Relaxed point defects in LiAsGe3Te5 (Cm)

Each is one defect in a periodic cell, named by the atoms that it adds and removes. Nearby atoms may have rearranged, and its site needn't be the most stable one. Unless it was free, the lattice is the bulk crystal's, which may come from another functional.

As in place of one Te atom (As6Ge15Li5Te24, charge -1), loosely relaxed in r2SCAN+rVV10:
50
Lattice="-5.3626 0 9.0827 -7.0015 10.3791 0.0075 -7.0015 -10.3791 0.0075" pbc="T T T"
Li -7.075 -6.224 0.13
Li -7.162 -1.965 0.148
Li -0.111 -0.014 0.124
Li -7.131 1.981 0.13
Li -7.078 6.188 0.135
Te -9.056 -4.102 0.832
Te -9.057 4.085 0.832
Te -2.064 -2.105 0.852
Te -2.068 2.084 0.851
As -9.238 -0.015 1.003
As -10.677 -1.88 1.96
As -10.692 1.845 1.966
As -10.936 -6.243 2.062
As -3.851 -0.022 2.076
As -10.936 6.2 2.054
Te -5.848 -2.079 2.607
Te -12.846 -0.009 2.63
Te -5.85 2.064 2.607
Te -5.872 -6.205 2.667
Te -5.868 6.192 2.675
Ge -7.622 -4.218 3.761
Ge -14.65 -2.101 3.834
Ge -7.666 -0.017 3.83
Ge -14.644 2.065 3.825
Ge -7.619 4.192 3.758
Te -9.695 -6.229 4.437
Te -9.648 -2.04 4.431
Te -9.649 2.019 4.434
Te -9.698 6.212 4.437
Te -2.664 -0.006 4.466
Ge -11.677 -0.017 5.546
Ge -11.72 -4.158 5.561
Ge -4.702 2.063 5.584
Ge -11.721 4.122 5.56
Ge -11.703 8.284 5.589
Te -13.536 -6.226 6.348
Te -6.535 -0.01 6.345
Te -13.539 6.208 6.347
Te -13.538 -2.072 6.367
Te -13.536 2.049 6.363
Ge -8.669 -6.239 7.497
Ge -8.666 -2.106 7.52
Ge -8.665 2.062 7.517
Ge -8.664 6.207 7.494
Ge -15.634 -0.016 7.744
Te -10.531 -8.291 8.142
Te -10.523 -0.013 8.125
Te -10.53 8.265 8.141
Te -10.488 -4.171 8.16
Te -10.491 4.142 8.152

Te in place of one Li atom (As5Ge15Li4Te26, charge +1), relaxed in r2SCAN+rVV10:
50
Lattice="-5.3626 0 9.0827 -7.0015 10.3791 0.0075 -7.0015 -10.3791 0.0075" pbc="T T T"
Li -7.033 -6.192 0.084
Li -7.109 -2.157 0.075
Li -7.106 2.125 0.083
Li -7.03 6.161 0.081
Te -14.068 -0.003 0.18
Te -9.081 -4.137 0.862
Te -2.05 -2.101 0.866
Te -9.108 0 0.867
Te -2.039 2.116 0.863
Te -9.082 4.139 0.867
As -4.025 -0.02 1.834
As -10.769 -2.068 1.991
As -10.764 2.04 1.999
As -11 -6.184 2.141
As -10.993 6.158 2.135
Te -5.829 -6.226 2.643
Te -5.852 -2.063 2.56
Te -5.848 2.085 2.573
Te -5.833 6.245 2.641
Te -12.634 0.006 3.111
Ge -7.746 -0.008 3.689
Ge -7.671 -4.212 3.794
Ge -7.666 4.193 3.797
Ge -14.732 -2.022 3.934
Ge -14.735 1.998 3.941
Te -9.626 -2.084 4.404
Te -9.625 2.094 4.41
Te -9.69 -6.214 4.473
Te -16.661 0.004 4.55
Te -9.689 6.224 4.471
Ge -4.745 -2.04 5.506
Ge -4.74 2.016 5.508
Ge -11.706 -4.137 5.565
Ge -11.585 -0.009 5.623
Ge -11.704 4.116 5.57
Te -6.637 0.001 6.173
Te -13.534 -6.209 6.335
Te -13.536 6.211 6.333
Te -13.473 -2.034 6.398
Te -13.472 2.036 6.407
Ge -15.685 -0.014 7.376
Ge -8.65 -2.049 7.487
Ge -8.646 2.026 7.494
Ge -15.573 4.217 7.495
Ge -8.576 6.131 7.482
Te -10.479 -8.282 8.026
Te -10.485 8.27 8.024
Te -10.443 -4.151 8.095
Te -10.444 4.143 8.1
Te -10.423 -0.002 8.347

Te in place of one Li atom (As5Ge15Li4Te26, charge +3), loosely relaxed in r2SCAN+rVV10:
50
Lattice="-5.3626 0 9.0827 -7.0015 10.3791 0.0075 -7.0015 -10.3791 0.0075" pbc="T T T"
Li -6.99 -6.211 0.081
Li -7.067 -2.116 0.124
Li -7.066 2.101 0.124
Li -6.988 6.198 0.073
Te -14.005 -0.002 0.215
Te -9.075 -4.162 0.894
Te -2.125 -2.112 0.902
Te -9.056 0.016 0.855
Te -2.117 2.129 0.892
Te -9.079 4.175 0.899
As -10.777 -2.172 1.979
As -10.761 2.157 1.974
As -10.973 -6.199 2.149
As -3.863 -0.005 2.09
As -10.969 6.187 2.148
Te -5.851 -6.235 2.638
Te -5.848 6.266 2.629
Te -5.846 -2.077 2.668
Te -5.845 2.112 2.668
Te -12.777 0.011 2.797
Ge -7.656 -4.154 3.838
Ge -14.73 -2.106 3.834
Ge -7.744 -0.008 3.791
Ge -14.732 2.11 3.837
Ge -7.658 4.151 3.842
Te -9.645 -2.088 4.42
Te -9.643 2.111 4.42
Te -9.708 -6.206 4.476
Te -2.685 0.011 4.455
Te -9.707 6.229 4.475
Ge -4.725 -2.06 5.535
Ge -4.726 2.056 5.531
Ge -11.705 -4.146 5.569
Ge -11.702 -0.006 5.634
Ge -11.7 4.14 5.566
Te -13.534 -2.046 6.327
Te -6.595 0.006 6.268
Te -13.531 2.065 6.325
Te -13.529 -6.205 6.367
Te -13.527 6.218 6.364
Ge -8.662 -2.059 7.46
Ge -15.594 -0.004 7.509
Ge -8.659 2.047 7.46
Ge -15.553 4.262 7.52
Ge -8.554 6.098 7.515
Te -10.405 -8.246 8.058
Te -10.464 -4.14 8.078
Te -10.517 0.003 8.067
Te -10.464 4.143 8.082
Te -10.403 8.249 8.062

Te in place of one Li atom (As5Ge15Li4Te26, charge +2, atomic moments summing to 0.6 μB), loosely relaxed in r2SCAN+rVV10:
50
Lattice="-5.3626 0 9.0827 -7.0015 10.3791 0.0075 -7.0015 -10.3791 0.0075" pbc="T T T"
Li -7.003 -6.19 0.091
Li -7.094 -2.124 0.111
Li -7.091 2.109 0.114
Li -6.998 6.174 0.085
Te -14.041 -0.001 0.189
Te -9.098 0.012 0.828
Te -9.073 -4.151 0.883
Te -2.066 -2.088 0.889
Te -2.058 2.106 0.883
Te -9.076 4.167 0.888
As -3.936 -0.01 1.946
As -10.793 -2.106 1.996
As -10.782 2.088 1.998
As -10.974 -6.189 2.127
As -10.965 6.175 2.123
Te -5.841 -6.229 2.649
Te -5.857 -2.072 2.613
Te -5.854 2.101 2.62
Te -5.841 6.261 2.643
Te -12.721 0.015 2.971
Ge -7.731 -0.007 3.718
Ge -7.658 -4.177 3.82
Ge -7.658 4.174 3.822
Ge -14.721 -2.046 3.886
Ge -14.722 2.047 3.89
Te -9.631 -2.079 4.414
Te -9.626 2.101 4.418
Te -9.708 -6.207 4.483
Te -2.697 0.011 4.455
Te -9.704 6.232 4.481
Ge -4.727 -2.046 5.51
Ge -4.725 2.039 5.51
Ge -11.689 -4.141 5.568
Ge -11.664 -0.002 5.609
Ge -11.684 4.137 5.568
Te -6.624 0.007 6.208
Te -13.53 -6.207 6.356
Te -13.507 -2.034 6.373
Te -13.505 2.055 6.376
Te -13.529 6.22 6.354
Ge -15.642 -0.004 7.443
Ge -8.659 -2.043 7.488
Ge -8.657 2.031 7.491
Ge -15.557 4.246 7.513
Ge -8.557 6.117 7.502
Te -10.452 -8.267 8.054
Te -10.453 -4.14 8.102
Te -10.453 4.146 8.105
Te -10.454 8.273 8.055
Te -10.447 0.004 8.26

Te in place of one Ge atom (As5Ge14Li5Te26, charge +2), relaxed in r2SCAN+rVV10:
50
Lattice="-5.3626 0 9.0827 -7.0015 10.3791 0.0075 -7.0015 -10.3791 0.0075" pbc="T T T"
Li -7.072 -6.223 0.115
Li -7.067 -2.08 0.149
Li -0.125 -0.008 0.074
Li -7.068 2.074 0.147
Li -7.074 6.208 0.114
Te -2.065 -2.09 0.848
Te -2.06 2.108 0.847
Te -9.073 -4.125 0.87
Te -9.05 0.005 0.869
Te -9.077 4.138 0.875
As -10.84 -6.232 2.047
As -10.84 -2.099 2.009
As -10.842 2.074 2.013
As -3.833 -0.014 2.066
As -10.84 6.206 2.05
Te -5.813 -6.222 2.616
Te -5.799 2.086 2.65
Te -5.818 6.239 2.615
Te -5.797 -2.061 2.65
Te -12.83 0.007 2.654
Ge -7.59 -4.191 3.816
Ge -14.692 -2.116 3.802
Ge -7.599 -0.003 3.806
Ge -14.69 2.104 3.807
Ge -7.583 4.182 3.813
Te -9.628 -6.214 4.434
Te -9.599 -2.122 4.408
Te -9.606 2.13 4.413
Te -9.633 6.228 4.437
Te -9.625 -10.373 4.459
Ge -11.68 -4.187 5.563
Ge -4.69 -2.069 5.576
Te -11.715 -0.004 5.559
Ge -4.69 2.06 5.579
Ge -11.683 4.181 5.567
Te -13.498 -6.24 6.358
Te -13.621 -2.211 6.394
Te -6.485 0.006 6.351
Te -13.626 2.227 6.397
Te -13.503 6.257 6.361
Ge -8.696 -6.267 7.549
Ge -8.625 -2.119 7.493
Ge -15.653 -0.007 7.529
Ge -8.62 2.107 7.493
Ge -8.69 6.259 7.545
Te -10.48 -4.142 8.114
Te -10.474 4.151 8.114
Te -10.477 -8.322 8.17
Te -10.474 0.004 8.163
Te -10.477 8.323 8.17

Te in place of one Ge atom (As5Ge14Li5Te26, charge -2), loosely relaxed in r2SCAN+rVV10:
50
Lattice="-5.3626 0 9.0827 -7.0015 10.3791 0.0075 -7.0015 -10.3791 0.0075" pbc="T T T"
Li -7.043 -6.2 0.097
Li -6.975 -2.029 0.052
Li -13.984 -0.012 0.086
Li -7.024 2.077 0.056
Li -6.983 6.117 0.074
Te -9.103 0.054 0.596
Te -8.849 -3.966 0.827
Te -2.103 -2.075 0.908
Te -8.967 4.196 0.887
Te -2.026 2.062 0.978
As -11 1.938 1.746
As -10.923 -2.169 1.862
As -3.746 -0.033 1.885
As -10.791 6.264 1.932
As -10.841 -6.31 1.955
Te -12.845 -0.007 2.605
Te -5.697 2.197 2.69
Te -5.816 6.238 2.668
Te -5.874 -6.244 2.757
Te -5.793 -2.069 2.762
Te -7.931 0.17 3.433
Ge -14.711 2.07 3.734
Ge -14.691 -2.099 3.836
Ge -7.782 -4.169 3.886
Ge -7.71 4.184 3.914
Te -9.674 -6.278 4.523
Te -2.697 -0.027 4.498
Te -9.635 6.26 4.463
Te -9.825 -2.214 4.627
Te -9.722 2.163 4.61
Ge -4.816 2.022 5.447
Ge -4.812 -2.006 5.488
Ge -11.821 4.108 5.499
Ge -11.591 -4.13 5.55
Ge -11.647 0.004 5.604
Te -13.542 -6.303 6.44
Te -13.51 -2.049 6.386
Te -13.495 2.065 6.415
Te -13.543 6.233 6.451
Te -6.469 -0.036 6.634
Ge -15.803 -0.051 7.285
Ge -8.564 2.061 7.338
Ge -8.63 -2.025 7.37
Ge -15.549 -4.16 7.532
Ge -15.555 4.185 7.514
Te -10.455 0.007 8.149
Te -10.448 -4.204 8.242
Te -17.398 -2.121 8.324
Te -17.428 2.086 8.305
Te -10.34 4.14 8.275

Te in place of one Ge atom (As5Ge14Li5Te26, charge +1, atomic moments summing to 0.6 μB), relaxed in r2SCAN+rVV10:
50
Lattice="-5.3626 0 9.0827 -7.0015 10.3791 0.0075 -7.0015 -10.3791 0.0075" pbc="T T T"
Li -0.13 -0.009 0.026
Li -7.076 -6.212 0.111
Li -7.077 6.195 0.111
Li -7.073 -2.092 0.154
Li -7.074 2.08 0.155
Te -9.07 -4.126 0.87
Te -2.053 -2.084 0.861
Te -9.073 0.003 0.886
Te -2.05 2.105 0.864
Te -9.074 4.14 0.873
As -3.874 -0.017 1.873
As -10.853 -6.206 2.049
As -10.877 -2.041 1.954
As -10.879 2.015 1.958
As -10.855 6.178 2.052
Te -12.853 0.01 2.542
Te -5.829 -6.218 2.624
Te -5.802 -2.052 2.645
Te -5.804 2.081 2.648
Te -5.834 6.24 2.625
Ge -7.597 -4.196 3.812
Ge -7.64 -0.002 3.771
Ge -7.592 4.189 3.812
Ge -14.709 -2.056 3.858
Ge -14.713 2.042 3.864
Te -9.623 -6.216 4.44
Te -9.635 -2.091 4.406
Te -9.645 2.104 4.409
Te -9.628 6.234 4.443
Te -16.6 0.01 4.545
Ge -11.676 -4.19 5.573
Ge -4.686 -2.042 5.552
Te -11.637 -0.005 5.585
Ge -4.682 2.031 5.555
Ge -11.678 4.183 5.573
Te -6.492 0.008 6.34
Te -13.491 -6.251 6.364
Te -13.55 -2.162 6.423
Te -13.554 2.18 6.426
Te -13.495 6.269 6.364
Ge -15.668 -0.008 7.434
Ge -8.673 -6.252 7.534
Ge -8.641 -2.082 7.514
Ge -8.641 2.067 7.521
Ge -8.667 6.238 7.529
Te -10.466 -4.148 8.128
Te -10.465 4.155 8.127
Te -10.457 -8.321 8.163
Te -10.457 8.323 8.163
Te -10.419 0.001 8.412

Te in place of one Ge atom (As5Ge14Li5Te26, charge -1, atomic moments summing to 0.6 μB), loosely relaxed in r2SCAN+rVV10:
50
Lattice="-5.3626 0 9.0827 -7.0015 10.3791 0.0075 -7.0015 -10.3791 0.0075" pbc="T T T"
Li -7.027 -6.182 0.082
Li -7.006 -2.081 0.072
Li -13.972 -0.007 0.111
Li -7.024 2.062 0.057
Li -6.997 6.131 0.067
Te -9.102 0.025 0.581
Te -8.925 -4.067 0.867
Te -2.067 -2.066 0.924
Te -8.973 4.202 0.891
Te -2.03 2.078 0.965
As -10.948 -2.116 1.839
As -10.99 1.967 1.772
As -10.867 -6.291 1.92
As -3.734 -0.032 1.891
As -10.793 6.225 1.906
Te -12.819 0.004 2.606
Te -5.835 -6.239 2.727
Te -5.774 -2.073 2.748
Te -5.741 2.148 2.719
Te -5.813 6.25 2.683
Te -7.918 0.075 3.504
Ge -14.738 -2.1 3.82
Ge -14.749 2.083 3.756
Ge -7.777 -4.167 3.877
Ge -7.729 4.166 3.899
Te -9.658 -6.25 4.492
Te -2.676 -0.004 4.473
Te -9.636 6.257 4.454
Te -9.787 -2.177 4.602
Te -9.703 2.149 4.594
Ge -11.689 -4.125 5.516
Ge -4.811 -2.013 5.488
Ge -4.822 2.014 5.475
Ge -11.814 4.118 5.491
Ge -11.665 0 5.616
Te -13.517 -6.267 6.435
Te -13.503 -2.046 6.401
Te -13.493 2.078 6.415
Te -13.512 6.249 6.426
Te -6.404 -0.006 6.661
Ge -15.788 -0.035 7.299
Ge -8.627 -2.037 7.387
Ge -8.581 2.036 7.365
Ge -15.571 -4.18 7.534
Ge -15.567 4.178 7.503
Te -10.409 -4.154 8.225
Te -10.434 0.004 8.157
Te -17.397 -2.118 8.32
Te -17.404 2.117 8.312
Te -10.36 4.129 8.264

Te in place of one As atom (As4Ge15Li5Te26, charge +1), loosely relaxed in r2SCAN+rVV10:
50
Lattice="-5.3626 0 9.0827 -7.0015 10.3791 0.0075 -7.0015 -10.3791 0.0075" pbc="T T T"
Li -7.026 -6.15 0.099
Li -7.077 -2.077 0.09
Li -0.097 -0.005 0.103
Li -7.075 2.064 0.093
Li -7.028 6.14 0.099
Te -1.971 -2.147 0.775
Te -9.046 0.008 0.833
Te -1.975 2.16 0.779
Te -9.078 -4.137 0.855
Te -9.077 4.148 0.857
As -10.865 -6.187 2.034
As -10.869 -2.094 2.03
Te -3.932 -0.004 1.963
As -10.867 2.072 2.029
As -10.865 6.168 2.033
Te -5.807 -6.215 2.628
Te -5.806 6.238 2.627
Te -5.912 -2.163 2.658
Te -12.806 0.012 2.672
Te -5.907 2.182 2.657
Ge -7.7 -4.188 3.85
Ge -14.671 -2.083 3.83
Ge -7.684 -0.005 3.811
Ge -14.67 2.074 3.833
Ge -7.704 4.179 3.854
Te -9.66 -6.235 4.431
Te -9.648 -2.078 4.43
Te -9.645 2.089 4.429
Te -9.66 6.251 4.433
Te -16.596 0.008 4.569
Ge -11.742 -0.006 5.535
Ge -11.697 -4.153 5.573
Ge -4.727 -2.085 5.593
Ge -4.73 2.079 5.592
Ge -11.697 4.14 5.574
Te -13.508 -2.082 6.345
Te -6.522 0.004 6.34
Te -13.508 2.092 6.349
Te -13.518 -6.207 6.36
Te -13.515 6.222 6.358
Ge -8.671 -6.232 7.506
Ge -8.632 -2.099 7.474
Ge -15.662 -0.007 7.506
Ge -8.63 2.083 7.471
Ge -8.67 6.219 7.505
Te -10.474 -8.31 8.138
Te -10.47 -4.142 8.123
Te -10.428 0.002 8.14
Te -10.467 4.144 8.125
Te -10.473 8.315 8.137

Te in place of one As atom (As4Ge15Li5Te26, charge -1), loosely relaxed in r2SCAN+rVV10:
50
Lattice="-5.3626 0 9.0827 -7.0015 10.3791 0.0075 -7.0015 -10.3791 0.0075" pbc="T T T"
Li -0.102 -0.01 0.039
Li -7.032 -6.162 0.089
Li -7.029 -2.069 0.107
Li -7.027 2.047 0.12
Li -7.033 6.148 0.085
Te -2.05 -2.123 0.774
Te -2.057 2.141 0.784
Te -9.042 -4.129 0.853
Te -9.042 4.146 0.856
Te -9.016 0.009 1.093
Te -3.855 -0.01 1.82
As -10.899 -2.01 1.946
As -10.885 1.977 1.938
As -10.895 -6.193 2.018
As -10.904 6.16 2.023
Te -12.833 0.011 2.537
Te -5.842 -6.223 2.646
Te -5.849 6.256 2.641
Te -5.862 -2.102 2.688
Te -5.849 2.127 2.699
Ge -7.781 -0.002 3.73
Ge -7.679 -4.179 3.828
Ge -7.683 4.168 3.844
Ge -14.72 -2.039 3.913
Ge -14.725 2.024 3.927
Te -9.671 -6.233 4.443
Te -9.672 6.253 4.444
Te -9.689 -2.066 4.476
Te -9.688 2.088 4.488
Te -16.588 0.014 4.809
Ge -11.632 -0.003 5.459
Ge -11.721 -4.16 5.562
Ge -4.722 -2.035 5.601
Ge -4.707 2.022 5.608
Ge -11.717 4.146 5.565
Te -13.511 -6.234 6.388
Te -13.479 -2.061 6.382
Te -6.504 0.012 6.433
Te -13.475 2.076 6.393
Te -13.515 6.251 6.381
Ge -8.66 -2.074 7.378
Ge -15.618 -0.008 7.407
Ge -8.66 2.056 7.379
Ge -8.634 -6.239 7.5
Ge -8.636 6.219 7.496
Te -10.51 0.003 7.928
Te -10.459 -4.142 8.128
Te -10.462 4.147 8.132
Te -17.426 -2.063 8.176
Te -17.424 2.07 8.19
